Relaxed structures: Pnma CaSnO3(001) on F-43m TiCoSb(110)

1 cell of CaSnO3(001) on 2 of TiCoSb(110), with [100] along [001]; the film is strained by +4.7% and +2.8% in the plane and −3.0% along its normal. The learned potential PET-MAD placed the film on the substrate, for up to three pairs of terminations. DFT then relaxed up to 6 Å on each side of the interface, with the rest of the substrate held and the rest of the film rigid, and the same atoms of each slab alone.

The interface (14 Ca, 22 Co, 42 O, 22 Sb, 14 Sn and 22 Ti atoms), relaxed in r2SCAN+rVV10:
136
Lattice="0 5.8395 0 -8.2583 0 0 0 0 53.76" pbc="T T F"
Sb -4.133 2.806 6.698
Sb -0.004 2.806 6.698
Co -6.198 4.296 7.045
Co -2.069 4.296 7.045
Ti -4.13 5.751 7.011
Ti -0.001 5.751 7.011
Co -4.132 1.406 8.925
Co -0.003 1.406 8.925
Ti -6.192 2.919 8.856
Ti -2.063 2.919 8.856
Sb -6.196 5.836 8.972
Sb -2.067 5.836 8.972
Sb -4.131 2.91 10.963
Sb -0.002 2.91 10.963
Co -6.195 4.369 11.014
Co -2.066 4.369 11.014
Ti -8.257 5.83 11.003
Ti -4.128 5.83 11.003
Sb -6.194 0 13.039
Sb -2.065 0 13.039
Co -4.129 1.46 13.039
Co 0 1.46 13.039
Ti -6.194 2.92 13.039
Ti -2.065 2.92 13.039
Ti -4.129 0 15.103
Ti 0 0 15.103
Sb -4.129 2.92 15.103
Sb 0 2.92 15.103
Co -6.194 4.38 15.103
Co -2.065 4.38 15.103
Sb -6.194 0 17.168
Sb -2.065 0 17.168
Co -4.129 1.46 17.168
Co 0 1.46 17.168
Ti -6.194 2.92 17.168
Ti -2.065 2.92 17.168
Ti -4.129 0 19.233
Ti 0 0 19.233
Sb -4.129 2.92 19.233
Sb 0 2.92 19.233
Co -6.194 4.38 19.233
Co -2.065 4.38 19.233
Sb -6.194 0 21.297
Sb -2.065 0 21.297
Co -4.129 1.46 21.297
Co 0 1.46 21.297
Ti -6.194 2.92 21.297
Ti -2.065 2.92 21.297
Sb -0.006 2.924 23.348
Co -6.191 4.36 23.34
Ti -4.09 0.003 23.36
Sb -4.125 2.923 23.355
Co -2.067 4.396 23.394
Ti -0.029 5.837 23.363
Sb -6.155 5.826 25.318
Co -8.253 1.436 25.377
Co -4.118 1.482 25.421
Ti -6.21 2.899 25.424
Ti -2.059 2.902 25.432
Sb -2.08 5.817 25.525
Sb -0.024 2.971 27.436
Sb -4.146 3.084 27.398
Ti -7.952 0.246 27.54
Co -6.219 4.435 27.486
Ti -4.266 0.238 27.715
Co -2.068 4.416 27.674
O -6.174 0.413 28.375
O -1.014 5.765 28.701
O -3.65 0.467 29.413
Sn -6.79 4.314 30.147
Sn -2.966 4.371 30.14
Ca -5.212 1.723 30.282
Ca -0.919 1.234 30.455
O -4.863 4.006 30.911
O -7.369 2.541 31.226
O -2.377 2.671 31.375
O -7.453 5.576 31.665
O -2.304 5.533 31.767
O -4.935 1.12 32.442
Ca -0.789 3.984 32.773
Sn -7.017 1.374 32.923
Sn -2.87 1.384 32.899
Ca -4.902 4.642 33.106
O -0.79 1.598 33.423
O -6.57 3.144 33.911
O -3.344 3.098 33.972
O -6.547 0.185 34.536
O -3.319 0.182 34.533
O -0.802 4.494 35.049
Ca -4.932 1.701 35.462
Sn -6.996 4.274 35.571
Sn -2.866 4.275 35.571
Ca -0.795 1.009 35.679
O -4.931 4.057 36.09
O -7.448 2.527 36.607
O -2.417 2.526 36.606
O -7.444 5.446 37.207
O -2.416 5.447 37.205
O -4.931 1.141 37.721
Ca -0.796 3.928 38.134
Sn -6.995 1.356 38.243
Sn -2.867 1.355 38.242
Ca -4.932 4.621 38.348
O -0.801 1.57 38.763
O -6.548 3.107 39.276
O -3.314 3.105 39.277
O -6.547 0.185 39.879
O -3.319 0.182 39.876
O -0.802 4.494 40.391
Ca -4.932 1.701 40.805
Sn -6.996 4.274 40.913
Sn -2.866 4.275 40.913
Ca -0.795 1.009 41.022
O -4.931 4.057 41.433
O -7.448 2.527 41.95
O -2.417 2.526 41.949
O -7.452 5.489 42.551
O -2.412 5.487 42.553
O -4.932 1.134 43.112
Ca -0.801 3.951 43.446
Sn -6.999 1.379 43.617
Sn -2.861 1.378 43.615
Ca -4.927 4.644 43.673
O -0.8 1.649 44.138
O -6.665 3.248 44.397
O -3.197 3.243 44.4
O -6.607 0.283 45.37
O -3.257 0.28 45.365
O -0.802 4.743 45.914
Sn -6.988 4.233 46.13
Sn -2.868 4.232 46.13
Ca -0.797 1.389 46.418
Ca -4.929 1.779 46.475
O -4.928 4.164 46.491
O -7.195 2.561 47.133
O -2.661 2.559 47.132

The strained slab of Pnma CaSnO3(001) alone (14 Ca, 42 O and 14 Sn atoms), relaxed in r2SCAN+rVV10:
70
Lattice="0 5.8395 0 -8.2583 0 0 0 0 32" pbc="T T F"
O -6.763 0.138 7.113
O -3.044 0.137 7.112
O -0.774 4.378 7.747
Ca -0.775 0.925 7.77
Ca -4.902 1.323 7.821
Sn -6.973 4.314 8.115
Sn -2.834 4.313 8.115
O -4.904 3.803 8.331
O -7.363 2.428 8.89
O -2.447 2.427 8.889
O -7.293 5.291 9.845
O -2.513 5.292 9.844
O -4.904 1.054 10.103
Sn -6.962 1.32 10.629
Sn -2.845 1.32 10.631
Ca -0.774 3.883 10.562
Ca -4.903 4.591 10.802
O -0.775 1.562 11.128
O -6.511 3.047 11.693
O -3.297 3.047 11.693
O -6.52 0.172 12.294
O -3.292 0.169 12.292
O -0.775 4.481 12.807
Ca -4.905 1.688 13.221
Sn -6.969 4.261 13.329
Sn -2.839 4.262 13.329
Ca -0.769 0.996 13.438
O -4.904 4.044 13.848
O -7.421 2.514 14.366
O -2.39 2.513 14.365
O -7.417 5.433 14.966
O -2.389 5.434 14.964
O -4.904 1.128 15.479
Ca -0.769 3.914 15.892
Sn -6.968 1.343 16.001
Sn -2.84 1.342 16
Ca -4.905 4.607 16.107
O -0.775 1.557 16.521
O -6.521 3.093 17.034
O -3.288 3.092 17.035
O -6.52 0.172 17.637
O -3.292 0.169 17.634
O -0.775 4.481 18.15
Ca -4.905 1.688 18.563
Sn -6.969 4.261 18.672
Sn -2.839 4.262 18.672
Ca -0.769 0.996 18.78
O -4.904 4.044 19.191
O -7.421 2.514 19.708
O -2.39 2.513 19.707
O -7.426 5.476 20.31
O -2.385 5.474 20.311
O -4.905 1.121 20.87
Ca -0.774 3.938 21.205
Sn -6.972 1.366 21.375
Sn -2.835 1.365 21.373
Ca -4.901 4.631 21.431
O -0.774 1.636 21.896
O -6.639 3.235 22.156
O -3.171 3.23 22.159
O -6.581 0.27 23.129
O -3.23 0.267 23.124
O -0.775 4.73 23.672
Sn -6.962 4.22 23.888
Sn -2.841 4.219 23.888
Ca -0.771 1.376 24.176
Ca -4.903 1.766 24.234
O -4.901 4.151 24.25
O -7.168 2.548 24.892
O -2.635 2.545 24.89
